Relaxed structures: I41/amd Zr9S2(001) on Im-3m W(100)

1 cell of Zr9S2(001) on 9 of W(100), with [010] along [001]; the film is strained by −3.1% and −3.1% in the plane and +2.8% along its normal. The learned potential PET-MAD placed the film on the substrate, for up to three pairs of terminations. DFT then relaxed up to 6 Å on each side of the interface, with the rest of the substrate held and the rest of the film rigid, and the same atoms of each slab alone.

The interface (12 S, 72 W and 54 Zr atoms), relaxed in r2SCAN+rVV10:
138
Lattice="9.4765 0 0 0 9.4765 0 0 0 40.32" pbc="T T F"
W 1.586 1.579 7.211
W 4.745 1.579 7.211
W 7.904 1.579 7.211
W 1.586 4.738 7.211
W 4.745 4.738 7.211
W 7.904 4.738 7.211
W 1.586 7.897 7.211
W 4.745 7.897 7.211
W 7.904 7.897 7.211
W 0.002 0.001 8.605
W 3.161 0.001 8.605
W 6.32 0.001 8.605
W 0.002 3.159 8.605
W 3.161 3.159 8.605
W 6.32 3.159 8.605
W 0.002 6.318 8.605
W 3.161 6.318 8.605
W 6.32 6.318 8.605
W 1.58 1.579 10.256
W 4.739 1.579 10.256
W 7.898 1.579 10.256
W 1.58 4.738 10.256
W 4.739 4.738 10.256
W 7.898 4.738 10.256
W 1.58 7.897 10.256
W 4.739 7.897 10.256
W 7.898 7.897 10.256
W 0 0 11.8
W 3.159 0 11.8
W 6.318 0 11.8
W 0 3.159 11.8
W 3.159 3.159 11.8
W 6.318 3.159 11.8
W 0 6.318 11.8
W 3.159 6.318 11.8
W 6.318 6.318 11.8
W 1.579 1.582 13.392
W 4.739 1.579 13.405
W 7.891 1.578 13.4
W 1.579 4.737 13.392
W 4.739 4.739 13.405
W 7.891 4.741 13.4
W 1.582 7.898 13.393
W 4.744 7.898 13.399
W 7.895 7.898 13.398
W 3.167 0.003 14.944
W 9.467 0.002 14.939
W 3.161 3.16 14.946
W 9.463 3.16 14.939
W 3.167 6.318 14.944
W 9.467 6.318 14.938
W 6.314 0.001 14.965
W 6.311 3.16 14.97
W 6.314 6.32 14.965
W 1.566 1.585 16.535
W 1.567 4.736 16.535
W 1.591 7.899 16.533
W 4.738 1.582 16.596
W 7.864 1.582 16.581
W 4.739 4.74 16.596
W 7.864 4.74 16.581
W 4.764 7.899 16.586
W 7.893 7.899 16.57
W 0.023 0.016 18.049
W 0.023 6.308 18.049
W 3.148 0.011 18.063
W 3.118 3.162 18.076
W 9.459 3.162 18.054
W 3.149 6.313 18.062
W 6.326 0.013 18.17
W 6.274 3.162 18.174
W 6.326 6.311 18.17
Zr 8.212 7.902 19.822
Zr 1.504 1.627 19.912
Zr 7.96 1.628 19.943
Zr 1.51 4.697 19.91
Zr 7.963 4.701 19.942
Zr 1.735 7.9 19.854
Zr 4.668 7.902 19.916
Zr 4.553 1.556 19.988
Zr 4.555 4.772 19.987
Zr 6.591 6.475 21.693
Zr 6.59 9.333 21.694
Zr 6.054 3.165 21.904
Zr 2.035 0.133 22.602
Zr 2.032 6.193 22.6
S 8.924 0.639 22.692
S 4.543 0.962 22.741
S 4.541 5.363 22.737
S 8.921 5.713 22.701
Zr 3.138 3.16 22.763
Zr 9.381 3.177 22.91
Zr 5.068 7.886 23.991
Zr 6.8 1.442 24.128
Zr 6.804 4.892 24.128
Zr 8.261 7.918 24.072
Zr 1.988 7.906 25.08
Zr 0.264 0.823 25.29
Zr 3.708 0.77 25.292
Zr 3.705 5.507 25.287
Zr 0.266 5.564 25.292
Zr 1.986 3.168 25.493
Zr 5.319 3.15 26.327
Zr 8.129 3.183 26.329
Zr 6.725 0.052 26.605
Zr 6.723 6.276 26.606
Zr 4.097 7.879 27.423
Zr 9.352 7.928 27.422
S 4.577 0.994 27.758
S 8.894 1.012 27.751
S 4.553 5.316 27.752
S 8.874 5.337 27.757
Zr 2.012 0.543 28.082
Zr 1.96 5.787 28.087
Zr 0.355 3.172 28.876
Zr 3.611 3.157 28.875
Zr 6.732 1.768 29.211
Zr 6.723 4.555 29.214
Zr 4.311 0.196 30.258
Zr 9.144 0.204 30.254
Zr 4.307 6.127 30.251
Zr 9.136 6.136 30.255
Zr 1.991 7.902 30.338
Zr 6.725 7.902 30.265
Zr 1.986 1.834 31.189
Zr 1.982 4.497 31.188
Zr 4.939 3.165 31.521
Zr 8.502 3.167 31.52
Zr 6.722 0.801 32.199
Zr 6.721 5.533 32.204
S 4.244 5.352 32.849
Zr 4.859 7.904 32.847
Zr 8.59 7.906 32.844
S 4.249 0.981 32.865
S 9.199 0.98 32.857
S 9.202 5.354 32.854
Zr 1.986 6.55 33.097
Zr 1.988 9.263 33.09

The strained slab of I41/amd Zr9S2(001) alone (12 S and 54 Zr atoms), relaxed in r2SCAN+rVV10:
66
Lattice="9.4765 0 0 0 9.4765 0 0 0 26.88" pbc="T T F"
Zr 1.99 0.166 6.63
Zr 1.988 6.195 6.63
Zr 4.414 1.434 7.486
Zr 9.039 1.435 7.48
Zr 1.99 3.18 7.512
Zr 4.417 4.922 7.48
Zr 9.042 4.928 7.485
Zr 6.73 3.18 8.261
Zr 0.307 7.921 8.533
Zr 3.672 7.915 8.53
Zr 6.729 6.59 8.618
Zr 6.728 9.246 8.618
Zr 1.989 0.929 9.616
Zr 1.99 5.431 9.615
S 8.888 0.611 9.947
S 4.568 5.747 9.945
S 4.568 0.595 9.951
S 8.888 5.765 9.951
Zr 4.062 3.171 10.237
Zr 9.392 3.188 10.237
Zr 6.726 1.534 11.099
Zr 6.73 4.825 11.098
Zr 5.279 7.905 11.358
Zr 8.174 7.931 11.358
Zr 1.991 7.921 12.223
Zr 0.268 0.837 12.433
Zr 3.711 0.784 12.434
Zr 3.708 5.521 12.43
Zr 0.269 5.579 12.435
Zr 1.989 3.182 12.635
Zr 5.322 3.164 13.47
Zr 8.132 3.197 13.472
Zr 6.728 0.066 13.748
Zr 6.726 6.29 13.748
Zr 4.101 7.893 14.565
Zr 9.355 7.942 14.565
S 4.58 1.008 14.9
S 8.897 1.026 14.894
S 4.557 5.33 14.894
S 8.878 5.351 14.9
Zr 2.015 0.557 15.224
Zr 1.963 5.801 15.229
Zr 0.358 3.186 16.019
Zr 3.614 3.171 16.018
Zr 6.735 1.782 16.354
Zr 6.726 4.569 16.357
Zr 4.314 0.21 17.4
Zr 9.147 0.218 17.396
Zr 4.31 6.141 17.394
Zr 9.139 6.15 17.398
Zr 6.728 7.916 17.408
Zr 1.995 7.916 17.481
Zr 1.989 1.848 18.332
Zr 1.985 4.511 18.331
Zr 4.942 3.179 18.664
Zr 8.505 3.181 18.663
Zr 6.725 0.816 19.342
Zr 6.724 5.547 19.347
S 4.252 0.996 20.008
S 9.203 0.994 20
S 4.247 5.366 19.992
S 9.205 5.368 19.996
Zr 4.862 7.918 19.989
Zr 8.593 7.92 19.986
Zr 1.989 6.564 20.24
Zr 1.991 9.277 20.232
